Relaxed structures from a DFT study of a vacancy of S beside a vacancy of S in the same plane in free-standing monolayer WSSe (Janus 2H)

They can include metastable forms and reference structures, such as a clean host or a free molecule. Learned potentials proposed many of the starting structures, and made any amorphous part.

A slab (S34Se36W36, charge -2), relaxed in r2SCAN+rVV10:
106
Lattice="19.4011 0 0 -9.7005 16.8018 0 0 0 19" pbc="T T F"
Se -0.017 1.882 7.756
Se -1.614 4.649 7.753
Se 1.685 4.707 7.768
Se 3.229 1.879 7.892
Se 16.181 1.876 7.858
Se 14.549 4.675 7.92
Se -3.241 7.447 7.924
Se 0.007 7.459 7.893
Se -8.107 15.875 7.924
Se 8.089 15.866 7.922
Se 6.472 1.871 7.979
Se 9.703 1.871 8.008
Se 12.937 1.869 7.976
Se 4.872 4.677 7.963
Se 8.092 4.672 8.016
Se 11.32 4.67 8.005
Se 3.251 7.483 7.963
Se 6.475 7.474 8.015
Se 9.701 7.469 8.026
Se 12.929 7.468 7.996
Se -4.855 10.264 7.992
Se -1.618 10.266 7.968
Se 1.622 10.272 7.979
Se 4.857 10.275 8.016
Se 8.084 10.27 8.027
Se 11.314 10.268 8.018
Se -6.474 13.069 7.992
Se -3.236 13.068 7.993
Se 0.002 13.071 7.998
Se 3.237 13.071 8.008
Se 6.469 13.072 8.006
Se 9.697 13.067 7.997
Se -4.854 15.871 7.968
Se -1.615 15.871 7.998
Se 1.618 15.871 8.001
Se 4.852 15.872 7.977
W 1.51 2.908 9.447
W 0.039 5.454 9.446
W -0.05 0.108 9.543
W -1.595 2.818 9.477
W -3.168 5.506 9.542
W 3.187 0.023 9.616
W 16.206 0.047 9.621
W 4.821 2.806 9.636
W 14.608 2.813 9.62
W 3.201 5.583 9.617
W -1.621 8.351 9.616
W 1.605 8.374 9.636
W 6.453 0.009 9.678
W 9.702 0.002 9.698
W 12.951 0.012 9.682
W 8.075 2.797 9.699
W 11.337 2.801 9.695
W 6.458 5.599 9.698
W 9.712 5.597 9.715
W 12.966 5.591 9.677
W -4.833 8.377 9.667
W 4.843 8.396 9.699
W 8.083 8.402 9.722
W 11.326 8.398 9.712
W -6.461 11.206 9.699
W -3.229 11.191 9.68
W -0.001 11.187 9.678
W 3.225 11.198 9.699
W 6.468 11.215 9.716
W 9.701 11.213 9.712
W -8.097 14.032 9.667
W -4.858 14.013 9.68
W -1.621 14.001 9.692
W 1.618 14.004 9.698
W 4.859 14.021 9.696
W 8.09 14.037 9.678
S 3.061 1.93 11.068
S 16.339 1.968 11.122
S 1.48 4.589 11.139
S -3.176 7.342 11.129
S -0.033 7.287 11.067
S -8.164 15.984 11.13
S 6.416 1.873 11.203
S 9.708 1.869 11.224
S 13.002 1.887 11.191
S 14.676 4.645 11.158
S 4.793 4.651 11.182
S 8.075 4.66 11.232
S 11.358 4.661 11.227
S 3.189 7.427 11.182
S 6.449 7.459 11.238
S 9.71 7.464 11.246
S 12.97 7.451 11.216
S -4.831 10.244 11.212
S -1.612 10.206 11.18
S 1.595 10.222 11.203
S 4.838 10.266 11.233
S 8.084 10.28 11.247
S 11.329 10.276 11.236
S -6.479 13.099 11.212
S -3.242 13.064 11.212
S -0.005 13.054 11.216
S 3.237 13.075 11.225
S 6.48 13.108 11.228
S 9.703 13.11 11.216
S -4.902 15.905 11.18
S -1.632 15.874 11.216
S 1.632 15.879 11.22
S 4.9 15.92 11.192
S 8.126 15.991 11.158

A slab (S34Se36W36, charge -2), relaxed in r2SCAN+rVV10:
106
Lattice="19.4011 0 0 -9.7005 16.8018 0 0 0 19" pbc="T T F"
Se -0.003 1.788 7.705
Se -1.688 4.705 7.705
Se 3.246 1.862 7.9
Se 16.249 1.914 7.921
Se 1.557 4.633 7.927
Se 14.52 4.691 7.929
Se -3.274 7.518 7.885
Se 0.002 7.482 7.9
Se -8.061 15.81 7.885
Se 8.089 15.831 7.929
Se 6.472 1.88 8.02
Se 9.715 1.884 8.046
Se 12.97 1.889 8.011
Se 4.8 4.667 8.044
Se 11.296 4.673 8.037
Se 3.207 7.425 8.044
Se 12.899 7.473 8.002
Se -4.863 10.283 7.982
Se -1.606 10.308 7.956
Se 1.63 10.266 8.02
Se 11.297 10.257 8.028
Se 6.461 13.048 8.037
Se 9.687 13.037 8.002
Se -6.461 13.051 7.982
Se -3.213 13.081 7.986
Se 0.031 13.089 8.015
Se 3.255 13.074 8.046
Se -4.81 15.859 7.956
Se -1.584 15.885 8.015
Se 1.652 15.89 8.038
Se 4.887 15.89 8.011
Se 8.054 4.67 8.069
Se 6.433 7.449 8.082
Se 9.668 7.458 8.064
Se 4.838 10.242 8.069
Se 8.059 10.245 8.065
W -1.369 2.944 9.409
W 0.073 0.038 9.507
W 1.485 2.613 9.524
W -3.165 5.646 9.506
W -0.229 5.58 9.524
W 16.264 0.05 9.639
W 14.642 2.86 9.639
W -1.631 8.4 9.601
W -6.475 16.791 9.601
W 9.723 0.011 9.728
W 12.989 0.032 9.719
W 4.8 2.775 9.69
W 8.077 2.793 9.743
W 11.355 2.81 9.729
W 3.122 5.537 9.702
W 12.949 5.613 9.689
W -4.847 8.405 9.66
W 1.569 8.371 9.69
W 11.312 8.399 9.73
W -6.464 11.204 9.698
W -3.229 11.206 9.671
W -0.002 11.204 9.693
W 3.224 11.2 9.743
W 9.696 11.199 9.73
W -8.079 14.004 9.66
W -4.845 14.004 9.671
W -1.604 14.01 9.699
W 1.637 14.016 9.729
W 4.877 14.03 9.729
W 8.102 14.009 9.689
W -3.232 16.8 9.693
W 6.416 5.575 9.764
W 9.691 5.592 9.757
W 4.802 8.37 9.764
W 8.06 8.388 9.77
W 6.455 11.198 9.757
S 16.488 2.053 11.042
S 3.09 1.824 11.145
S 1.264 4.464 11.078
S 14.702 4.715 11.139
S -3.18 7.414 11.137
S -0.109 7.365 11.145
S -8.104 15.943 11.137
S 8.2 15.976 11.139
S 6.422 1.85 11.237
S 13.048 1.916 11.219
S 4.738 4.616 11.249
S 3.132 7.397 11.249
S 12.967 7.47 11.225
S -1.625 10.236 11.184
S 1.579 10.238 11.237
S -4.831 10.259 11.207
S 11.331 10.277 11.249
S -6.465 13.09 11.207
S -3.235 13.068 11.208
S 0.002 13.067 11.234
S 9.718 13.096 11.225
S -4.882 15.878 11.184
S -1.617 15.872 11.234
S 1.661 15.895 11.249
S 4.95 15.944 11.219
S 9.726 1.873 11.26
S 8.059 4.65 11.283
S 11.359 4.671 11.257
S 6.424 7.443 11.295
S 9.703 7.463 11.281
S 4.822 10.256 11.283
S 8.08 10.273 11.281
S 3.251 13.088 11.261
S 6.49 13.103 11.258

A slab (S34Se36W36, charge -2), relaxed in HSE06:
106
Lattice="19.3317 0 0 -9.6658 16.7417 0 0 0 19" pbc="T T F"
Se 0.001 1.777 7.711
Se -1.682 4.693 7.711
Se 3.241 1.855 7.896
Se 16.198 1.911 7.925
Se 1.544 4.612 7.936
Se 14.468 4.677 7.931
Se -3.263 7.494 7.885
Se 0.005 7.46 7.896
Se -8.03 15.749 7.885
Se 8.063 15.771 7.931
Se 6.451 1.875 8.021
Se 9.683 1.878 8.047
Se 12.927 1.884 8.013
Se 4.782 4.651 8.047
Se 11.256 4.658 8.038
Se 3.197 7.396 8.047
Se 12.853 7.448 8.005
Se -4.845 10.247 7.983
Se 1.627 10.23 8.021
Se 11.257 10.22 8.03
Se -1.599 10.276 7.955
Se -6.436 13.002 7.983
Se -3.198 13.035 7.985
Se 0.034 13.043 8.014
Se 3.246 13.027 8.047
Se 6.44 13 8.038
Se 9.655 12.987 8.005
Se -4.788 15.8 7.955
Se -1.575 15.829 8.014
Se 1.65 15.834 8.038
Se 4.874 15.834 8.013
Se 8.026 4.655 8.07
Se 6.411 7.422 8.084
Se 9.634 7.432 8.066
Se 4.822 10.204 8.07
Se 8.032 10.208 8.066
W -1.354 2.939 9.406
W 0.076 0.033 9.503
W 1.494 2.59 9.52
W -3.155 5.63 9.503
W -0.232 5.58 9.52
W 16.211 0.048 9.636
W 14.592 2.854 9.636
W -1.623 8.375 9.594
W -6.446 16.729 9.594
W 9.691 0.012 9.724
W 12.946 0.033 9.715
W 4.784 2.765 9.687
W 8.05 2.785 9.739
W 11.316 2.802 9.725
W 3.112 5.517 9.702
W 12.902 5.595 9.687
W 1.564 8.341 9.687
W -4.829 8.376 9.657
W 11.272 8.37 9.728
W -6.44 11.163 9.695
W -3.216 11.167 9.666
W 0 11.166 9.688
W 3.215 11.16 9.74
W 9.663 11.157 9.728
W -8.048 13.952 9.657
W -4.825 13.953 9.666
W -1.596 13.96 9.694
W 1.634 13.967 9.724
W 4.863 13.979 9.725
W 8.075 13.957 9.687
W -3.218 16.739 9.688
W 6.394 5.556 9.761
W 9.657 5.573 9.754
W 4.786 8.34 9.762
W 8.032 8.358 9.767
W 6.433 11.157 9.754
S 16.432 2.046 11.032
S 3.086 1.81 11.143
S 1.258 4.446 11.063
S 14.649 4.702 11.133
S -0.112 7.348 11.143
S -3.165 7.391 11.13
S -8.069 15.885 11.13
S 8.175 15.915 11.133
S 6.401 1.843 11.228
S 13.004 1.912 11.211
S 4.723 4.599 11.244
S 3.122 7.371 11.244
S 12.921 7.444 11.22
S -4.811 10.224 11.2
S -1.618 10.202 11.175
S 1.575 10.203 11.229
S 11.293 10.24 11.243
S -6.439 13.043 11.2
S -3.22 13.022 11.199
S 0.004 13.022 11.226
S 9.686 13.048 11.22
S -4.862 15.82 11.175
S -1.609 15.815 11.226
S 1.658 15.839 11.241
S 4.936 15.887 11.211
S 9.694 1.867 11.252
S 8.031 4.633 11.276
S 11.319 4.655 11.25
S 6.402 7.416 11.289
S 9.669 7.436 11.275
S 4.806 10.219 11.277
S 8.053 10.236 11.275
S 3.242 13.042 11.253
S 6.469 13.055 11.251

A slab (S34Se36W36, charge -2, net moment 2 μB), relaxed in HSE06:
106
Lattice="19.3317 0 0 -9.6658 16.7417 0 0 0 19" pbc="T T F"
Se -0.013 1.827 7.757
Se -1.646 4.658 7.756
Se 1.631 4.661 7.836
Se 3.221 1.865 7.904
Se 16.163 1.891 7.905
Se 14.469 4.653 7.906
Se 0.005 7.439 7.902
Se -3.242 7.474 7.88
Se -8.035 15.777 7.88
Se 8.042 15.784 7.905
Se 6.449 1.868 7.992
Se 9.675 1.867 8.02
Se 12.91 1.869 7.994
Se 11.266 4.65 8.008
Se 4.828 4.654 7.994
Se 8.047 4.651 8.029
Se 3.223 7.435 7.994
Se 6.433 7.435 8.031
Se 9.65 7.435 8.026
Se 12.868 7.443 7.979
Se -4.838 10.24 7.97
Se -1.601 10.246 7.959
Se 1.62 10.232 7.992
Se 4.83 10.223 8.029
Se 8.042 10.22 8.025
Se 11.267 10.225 8.001
Se -6.438 13.011 7.97
Se -3.209 13.029 7.979
Se 0.017 13.032 8.002
Se 3.233 13.026 8.02
Se 6.438 13.012 8.007
Se 9.658 13.003 7.978
Se -4.815 15.812 7.959
Se -1.593 15.821 8.002
Se 1.63 15.823 8.017
Se 4.852 15.827 7.994
W 0.015 0.023 9.503
W 1.479 2.815 9.487
W -1.453 2.883 9.467
W -0.043 5.455 9.485
W -3.195 5.58 9.503
W 3.189 0.002 9.601
W 16.179 0.045 9.627
W 14.572 2.828 9.627
W -1.625 8.34 9.6
W -4.823 8.364 9.64
W -8.056 13.964 9.639
W 6.439 0.004 9.676
W 9.678 0.005 9.705
W 12.922 0.02 9.695
W 4.799 2.785 9.654
W 8.048 2.785 9.708
W 11.303 2.796 9.7
W 3.164 5.547 9.65
W 6.421 5.571 9.714
W 9.667 5.576 9.716
W 12.909 5.58 9.662
W 1.589 8.345 9.653
W 4.813 8.356 9.713
W 8.045 8.365 9.722
W 11.278 8.369 9.696
W -6.44 11.163 9.675
W -3.218 11.158 9.66
W 0.001 11.154 9.675
W 3.214 11.157 9.707
W 6.44 11.165 9.715
W 9.665 11.163 9.695
W -4.833 13.956 9.66
W -1.607 13.954 9.686
W 1.622 13.959 9.705
W 4.851 13.971 9.699
W 8.066 13.97 9.66
S 3.058 1.881 11.083
S 16.347 1.998 11.08
S 1.41 4.535 11.125
S 14.622 4.672 11.134
S -0.063 7.288 11.082
S -3.183 7.362 11.117
S -8.102 15.884 11.117
S 8.136 15.906 11.132
S 6.398 1.856 11.206
S 9.681 1.866 11.228
S 12.974 1.895 11.194
S 4.763 4.622 11.2
S 8.042 4.641 11.237
S 11.317 4.654 11.22
S 3.162 7.395 11.199
S 6.421 7.428 11.244
S 9.674 7.44 11.237
S 12.92 7.435 11.191
S -4.818 10.214 11.184
S -1.614 10.182 11.165
S 1.585 10.194 11.206
S 4.819 10.225 11.237
S 8.058 10.239 11.237
S 11.289 10.238 11.214
S -6.45 13.043 11.184
S -3.229 13.017 11.194
S -0.002 13.012 11.212
S 3.235 13.032 11.228
S 6.468 13.054 11.219
S 9.678 13.052 11.19
S -4.876 15.833 11.165
S -1.62 15.814 11.213
S 1.639 15.827 11.225
S 4.907 15.868 11.194

A slab (S34Se36W36, charge -2), relaxed in HSE06:
106
Lattice="19.3317 0 0 -9.6658 16.7417 0 0 0 19" pbc="T T F"
Se -0.019 1.879 7.761
Se -1.605 4.627 7.76
Se 1.686 4.693 7.765
Se 3.22 1.87 7.892
Se 16.121 1.867 7.856
Se 14.498 4.658 7.924
Se -3.23 7.415 7.929
Se 0.008 7.432 7.893
Se -8.082 15.819 7.929
Se 8.062 15.809 7.924
Se 6.45 1.863 7.978
Se 9.669 1.863 8.006
Se 12.888 1.86 7.974
Se 4.858 4.661 7.963
Se 8.065 4.655 8.015
Se 11.281 4.653 8.007
Se 6.455 7.447 8.015
Se 9.668 7.442 8.028
Se 12.884 7.44 8
Se 3.243 7.457 7.963
Se -4.837 10.225 7.995
Se -1.613 10.226 7.97
Se 1.617 10.234 7.978
Se 4.842 10.238 8.015
Se 8.057 10.233 8.028
Se 11.275 10.23 8.021
Se -6.452 13.021 7.995
Se -3.225 13.019 7.994
Se 0.001 13.021 7.997
Se 3.227 13.022 8.006
Se 6.449 13.025 8.006
Se 9.663 13.019 8
Se -4.838 15.812 7.969
Se -1.61 15.812 7.997
Se 1.611 15.811 7.998
Se 4.834 15.812 7.974
W 1.512 2.901 9.439
W 0.048 5.435 9.439
W -0.052 0.11 9.543
W -1.603 2.797 9.476
W -3.155 5.48 9.542
W 3.175 0.023 9.613
W 16.144 0.043 9.615
W 4.805 2.796 9.631
W 14.553 2.798 9.615
W 3.195 5.564 9.612
W -1.615 8.318 9.613
W 1.602 8.343 9.631
W 6.429 0.007 9.672
W 9.667 0 9.691
W 12.904 0.009 9.674
W 8.047 2.786 9.693
W 11.296 2.789 9.689
W 6.438 5.579 9.694
W 9.678 5.576 9.712
W 12.921 5.569 9.675
W -4.816 8.344 9.666
W 4.828 8.366 9.694
W 8.056 8.372 9.719
W 11.287 8.367 9.71
W -3.218 11.148 9.677
W -0.001 11.144 9.672
W -6.438 11.165 9.697
W 3.215 11.156 9.693
W 6.446 11.175 9.711
W 9.667 11.172 9.71
W -1.615 13.949 9.686
W -8.069 13.981 9.666
W -4.842 13.961 9.677
W 1.612 13.952 9.691
W 4.842 13.969 9.689
W 8.062 13.986 9.675
S 3.052 1.926 11.058
S 16.268 1.952 11.12
S 1.484 4.575 11.129
S -3.163 7.312 11.125
S -0.029 7.257 11.057
S -8.136 15.927 11.125
S 6.394 1.866 11.193
S 9.673 1.86 11.214
S 12.953 1.877 11.182
S 4.779 4.634 11.173
S 8.048 4.642 11.224
S 11.317 4.642 11.219
S 14.623 4.623 11.152
S 3.181 7.401 11.173
S 6.428 7.431 11.23
S 9.676 7.436 11.24
S 12.924 7.422 11.211
S -4.813 10.206 11.206
S -1.606 10.167 11.172
S 1.591 10.184 11.193
S 4.822 10.229 11.224
S 8.056 10.243 11.24
S 11.288 10.238 11.231
S -3.23 13.016 11.204
S -0.004 13.005 11.206
S 3.226 13.027 11.214
S -6.456 13.052 11.206
S 6.457 13.061 11.219
S 9.668 13.063 11.211
S -4.885 15.848 11.172
S -1.627 15.815 11.206
S 1.626 15.82 11.208
S 4.881 15.86 11.182
S 8.094 15.934 11.152

A slab (S34Se36W36, charge -2), relaxed in HSE06:
106
Lattice="19.3317 0 0 -9.6658 16.7417 0 0 0 19" pbc="T T F"
Se -0.014 1.846 7.765
Se -1.627 4.643 7.767
Se 1.658 4.678 7.796
Se 3.221 1.865 7.898
Se 16.147 1.881 7.888
Se 14.481 4.654 7.911
Se 0.004 7.439 7.897
Se -3.236 7.453 7.9
Se -8.051 15.792 7.9
Se 8.048 15.792 7.909
Se 6.45 1.865 7.984
Se 9.673 1.865 8.012
Se 12.903 1.866 7.987
Se 4.844 4.656 7.975
Se 8.056 4.652 8.019
Se 11.273 4.65 8.005
Se 3.232 7.448 7.975
Se 6.444 7.44 8.018
Se 9.659 7.437 8.023
Se 12.876 7.442 7.987
Se -4.837 10.234 7.981
Se -1.607 10.237 7.965
Se 1.618 10.235 7.983
Se 4.835 10.231 8.018
Se 8.049 10.226 8.023
Se 11.271 10.227 8.008
Se -6.443 13.015 7.981
Se -3.216 13.025 7.987
Se 0.009 13.028 7.999
Se 3.229 13.025 8.012
Se 6.441 13.017 8.004
Se 9.661 13.009 7.986
Se -4.826 15.813 7.965
Se -1.601 15.817 8
Se 1.622 15.818 8.008
Se 4.845 15.821 7.986
W -0.02 0.047 9.52
W -1.509 2.845 9.478
W 1.495 2.865 9.463
W 0.007 5.447 9.465
W -3.187 5.54 9.521
W 3.182 0.012 9.608
W 16.168 0.043 9.623
W 4.802 2.79 9.64
W 14.566 2.818 9.623
W 3.179 5.557 9.627
W -1.62 8.331 9.608
W 1.596 8.345 9.64
W 6.435 0.006 9.674
W 9.674 0.003 9.699
W 12.914 0.015 9.686
W 8.048 2.786 9.699
W 11.299 2.793 9.694
W 6.429 5.575 9.7
W 9.672 5.576 9.711
W 12.914 5.575 9.666
W -4.82 8.356 9.651
W 4.821 8.361 9.699
W 8.05 8.368 9.717
W 11.281 8.368 9.7
W -6.44 11.163 9.684
W -3.218 11.155 9.668
W 0.001 11.151 9.674
W 3.215 11.157 9.698
W 6.443 11.168 9.71
W 9.666 11.166 9.7
W -8.062 13.97 9.65
W -4.836 13.959 9.668
W -1.61 13.952 9.687
W 1.618 13.956 9.698
W 4.847 13.969 9.693
W 8.062 13.976 9.665
S 3.055 1.906 11.069
S 16.314 1.976 11.096
S 1.452 4.56 11.129
S 14.618 4.652 11.144
S -3.176 7.343 11.121
S -0.044 7.277 11.07
S -8.118 15.898 11.121
S 8.115 15.911 11.145
S 6.396 1.862 11.198
S 9.677 1.864 11.221
S 12.965 1.888 11.188
S 4.77 4.629 11.182
S 8.044 4.642 11.228
S 11.315 4.65 11.218
S 3.172 7.398 11.182
S 6.424 7.429 11.233
S 9.674 7.438 11.235
S 12.921 7.429 11.198
S -4.816 10.211 11.194
S -1.61 10.177 11.169
S 1.589 10.19 11.198
S 4.82 10.226 11.227
S 8.056 10.239 11.235
S 11.288 10.237 11.22
S -6.453 13.046 11.194
S -3.229 13.017 11.2
S -0.002 13.01 11.21
S 3.231 13.029 11.221
S 6.462 13.054 11.217
S 9.672 13.055 11.198
S -4.879 15.84 11.169
S -1.622 15.816 11.21
S 1.633 15.824 11.218
S 4.896 15.863 11.187

A slab (S34Se36W36, charge +1, net moment 1 μB), relaxed in rev-vdW-DF2:
106
Lattice="19.4273 0 0 -9.7137 16.8245 0 0 0 19" pbc="T T F"
Se -0.017 1.851 7.731
Se -1.643 4.669 7.733
Se 16.21 1.881 7.844
Se 3.233 1.886 7.888
Se 1.612 4.67 7.867
Se 14.571 4.692 7.908
Se -3.257 7.473 7.895
Se 0.012 7.466 7.889
Se -1.614 10.29 7.941
Se -8.108 15.876 7.894
Se -4.847 15.89 7.94
Se 8.111 15.88 7.907
Se 6.476 1.882 7.976
Se 9.719 1.88 7.994
Se 12.963 1.88 7.967
Se 4.845 4.683 7.989
Se 8.087 4.68 8.013
Se 11.328 4.679 7.994
Se 3.24 7.462 7.99
Se 6.468 7.473 8.022
Se 9.702 7.476 8.016
Se 12.938 7.477 7.975
Se -4.864 10.282 7.962
Se 1.63 10.276 7.977
Se 4.859 10.272 8.013
Se 8.088 10.272 8.016
Se 11.322 10.276 7.995
Se -6.479 13.079 7.961
Se -3.233 13.089 7.96
Se 0.013 13.092 7.973
Se 3.25 13.085 7.994
Se 6.478 13.078 7.994
Se 9.706 13.074 7.975
Se -1.608 15.898 7.973
Se 1.633 15.898 7.984
Se 4.872 15.894 7.967
W -1.546 2.845 9.439
W 0.008 0.091 9.548
W 1.498 2.759 9.516
W -0.099 5.527 9.518
W -3.155 5.571 9.55
W 3.203 0.021 9.611
W 16.253 0.052 9.625
W 14.649 2.832 9.625
W -1.618 8.373 9.612
W 6.466 0.003 9.676
W 9.722 0.005 9.698
W 12.983 0.017 9.687
W 4.816 2.8 9.671
W 8.088 2.801 9.711
W 11.359 2.809 9.701
W 3.176 5.572 9.681
W 6.454 5.598 9.728
W 9.717 5.606 9.726
W 12.98 5.605 9.683
W -4.845 8.4 9.665
W 1.595 8.38 9.672
W 4.837 8.398 9.728
W 8.087 8.407 9.738
W 11.34 8.408 9.714
W -6.474 11.218 9.69
W -3.234 11.207 9.668
W -0.002 11.207 9.677
W 3.232 11.212 9.712
W 6.476 11.221 9.726
W 9.714 11.225 9.714
W -8.1 14.037 9.664
W -4.863 14.029 9.667
W -1.617 14.022 9.681
W 1.628 14.025 9.698
W 4.874 14.04 9.701
W 8.107 14.047 9.683
S 3.09 1.879 11.13
S 16.403 1.992 11.097
S 1.39 4.541 11.107
S -0.065 7.346 11.131
S -3.183 7.389 11.141
S -8.145 15.983 11.139
S 6.435 1.862 11.221
S 9.729 1.87 11.24
S 13.036 1.899 11.203
S 4.791 4.645 11.228
S 11.373 4.672 11.24
S 14.705 4.677 11.153
S 3.181 7.434 11.228
S 12.986 7.469 11.226
S -1.621 10.232 11.188
S -4.839 10.266 11.212
S 1.593 10.25 11.222
S 11.346 10.289 11.243
S -6.48 13.109 11.211
S -3.244 13.083 11.208
S -0.004 13.078 11.223
S 3.246 13.098 11.24
S 6.495 13.121 11.24
S 9.723 13.12 11.225
S -4.901 15.913 11.188
S -1.628 15.891 11.222
S 1.644 15.904 11.229
S 4.925 15.947 11.203
S 8.165 16.004 11.152
S 8.086 4.662 11.259
S 6.456 7.466 11.269
S 9.724 7.475 11.263
S 4.843 10.28 11.259
S 8.098 10.292 11.263

A slab (S34Se36W36), relaxed in rev-vdW-DF2:
106
Lattice="19.4273 0 0 -9.7137 16.8245 0 0 0 19" pbc="T T F"
Se -0.019 1.854 7.734
Se -1.641 4.667 7.736
Se 16.211 1.882 7.85
Se 3.231 1.887 7.894
Se 1.61 4.668 7.873
Se 14.572 4.692 7.91
Se -3.255 7.472 7.897
Se 0.011 7.463 7.894
Se -1.614 10.29 7.944
Se -8.108 15.878 7.896
Se -4.847 15.89 7.943
Se 8.111 15.882 7.909
Se 6.475 1.882 7.976
Se 9.719 1.88 7.995
Se 12.963 1.88 7.967
Se 4.845 4.683 7.984
Se 8.088 4.679 8.01
Se 11.329 4.679 7.991
Se 3.24 7.463 7.984
Se 6.469 7.474 8.016
Se 9.703 7.475 8.01
Se 12.938 7.478 7.974
Se -4.864 10.281 7.962
Se 1.629 10.275 7.976
Se 4.859 10.272 8.009
Se 8.087 10.273 8.01
Se 11.324 10.276 7.992
Se -6.479 13.08 7.962
Se -3.233 13.089 7.963
Se 0.013 13.091 7.976
Se 3.249 13.085 7.994
Se 6.479 13.08 7.99
Se 9.707 13.074 7.972
Se -1.608 15.899 7.977
Se 1.633 15.898 7.986
Se 4.871 15.894 7.966
W -1.543 2.848 9.445
W 0.007 0.094 9.548
W 1.494 2.759 9.522
W -0.1 5.524 9.524
W -3.153 5.569 9.549
W 3.204 0.02 9.614
W 16.252 0.051 9.624
W 14.647 2.833 9.625
W -1.619 8.373 9.615
W 6.465 0.005 9.678
W 9.723 0.006 9.699
W 12.984 0.018 9.687
W 4.818 2.803 9.669
W 8.088 2.803 9.709
W 11.357 2.811 9.7
W 3.181 5.575 9.674
W 6.453 5.599 9.721
W 9.718 5.606 9.721
W 12.981 5.608 9.679
W -4.845 8.396 9.663
W 1.598 8.379 9.669
W 4.838 8.397 9.721
W 8.089 8.409 9.73
W 11.337 8.41 9.709
W -6.473 11.218 9.689
W -3.236 11.207 9.67
W 0 11.205 9.678
W 3.234 11.21 9.709
W 6.476 11.222 9.721
W 9.714 11.222 9.708
W -8.103 14.039 9.662
W -4.863 14.028 9.669
W -1.617 14.021 9.684
W 1.628 14.025 9.699
W 4.875 14.038 9.699
W 8.11 14.046 9.678
S 3.092 1.882 11.134
S 16.399 1.99 11.103
S 1.403 4.548 11.115
S -0.062 7.346 11.135
S -3.183 7.388 11.147
S -8.146 15.982 11.145
S 6.434 1.867 11.225
S 9.728 1.874 11.241
S 13.035 1.901 11.205
S 4.793 4.65 11.232
S 11.372 4.675 11.242
S 14.702 4.678 11.158
S 3.186 7.434 11.232
S 12.982 7.469 11.228
S -1.621 10.231 11.189
S 1.596 10.247 11.224
S -4.841 10.263 11.215
S 11.344 10.289 11.243
S -6.484 13.109 11.214
S -3.245 13.082 11.211
S -0.002 13.076 11.224
S 3.249 13.096 11.24
S 6.497 13.119 11.241
S 9.722 13.118 11.227
S -4.901 15.913 11.19
S -1.628 15.893 11.224
S 1.646 15.905 11.231
S 4.926 15.945 11.205
S 8.165 16.001 11.156
S 8.085 4.666 11.258
S 6.457 7.467 11.266
S 9.723 7.476 11.262
S 4.846 10.277 11.257
S 8.098 10.291 11.262

A slab (S34Se36W36, charge -1, net moment 1 μB), relaxed in rev-vdW-DF2:
106
Lattice="19.4273 0 0 -9.7137 16.8245 0 0 0 19" pbc="T T F"
Se -0.013 1.829 7.72
Se -1.665 4.686 7.717
Se 3.237 1.878 7.896
Se 16.232 1.896 7.874
Se 1.595 4.656 7.886
Se 14.553 4.692 7.906
Se -3.263 7.503 7.878
Se 0.007 7.466 7.899
Se -1.608 10.302 7.941
Se -8.088 15.858 7.881
Se -4.832 15.887 7.941
Se 8.106 15.87 7.91
Se 6.478 1.882 7.987
Se 9.722 1.882 8.009
Se 12.973 1.886 7.977
Se 4.831 4.677 8.004
Se 8.078 4.678 8.028
Se 11.321 4.679 8.002
Se 3.228 7.451 8.004
Se 6.458 7.467 8.037
Se 9.694 7.472 8.025
Se 12.929 7.481 7.975
Se -4.865 10.29 7.961
Se 1.631 10.276 7.987
Se 4.853 10.265 8.028
Se 8.08 10.268 8.025
Se 11.32 10.275 7.997
Se -6.473 13.076 7.961
Se -3.224 13.093 7.964
Se 0.022 13.097 7.985
Se 3.254 13.087 8.008
Se 6.476 13.074 8.002
Se 9.705 13.067 7.976
Se -1.597 15.902 7.985
Se 1.643 15.903 8
Se 4.883 15.901 7.978
W -1.477 2.89 9.434
W 0.047 0.066 9.53
W 1.486 2.711 9.528
W -0.143 5.522 9.526
W -3.167 5.617 9.524
W 3.216 0.004 9.609
W 16.266 0.052 9.631
W 14.651 2.846 9.63
W -1.628 8.389 9.608
W 6.472 0.002 9.684
W 9.729 0.008 9.711
W 12.994 0.024 9.7
W 4.815 2.792 9.68
W 8.088 2.8 9.724
W 11.362 2.812 9.71
W 3.16 5.562 9.688
W 6.442 5.592 9.74
W 9.713 5.603 9.735
W 12.974 5.614 9.68
W -4.847 8.406 9.658
W 1.588 8.381 9.679
W 4.826 8.391 9.74
W 8.082 8.405 9.746
W 11.334 8.411 9.715
W -6.472 11.219 9.69
W -3.233 11.213 9.668
W 0 11.211 9.684
W 3.23 11.212 9.723
W 6.471 11.219 9.735
W 9.713 11.219 9.716
W -8.095 14.033 9.659
W -4.856 14.026 9.668
W -1.611 14.024 9.689
W 1.634 14.03 9.71
W 4.879 14.043 9.71
W 8.112 14.039 9.681
S 3.091 1.858 11.142
S 16.44 2.016 11.086
S 1.359 4.517 11.118
S -0.082 7.347 11.136
S -3.187 7.406 11.148
S -8.128 15.971 11.15
S 6.434 1.86 11.236
S 13.047 1.909 11.214
S 4.776 4.638 11.245
S 14.711 4.701 11.15
S 3.166 7.424 11.245
S 12.985 7.475 11.227
S -1.623 10.239 11.191
S 1.59 10.249 11.235
S -4.839 10.268 11.213
S 11.347 10.29 11.248
S -6.478 13.108 11.214
S -3.241 13.083 11.213
S 0.001 13.08 11.232
S 9.728 13.117 11.228
S -4.894 15.907 11.191
S -1.623 15.892 11.233
S 1.654 15.91 11.242
S 4.939 15.954 11.214
S 8.19 16.001 11.151
S 9.733 1.874 11.253
S 8.081 4.662 11.273
S 11.374 4.677 11.251
S 6.448 7.462 11.283
S 9.722 7.476 11.273
S 4.839 10.275 11.272
S 8.097 10.29 11.273
S 3.252 13.1 11.253
S 6.5 13.121 11.251
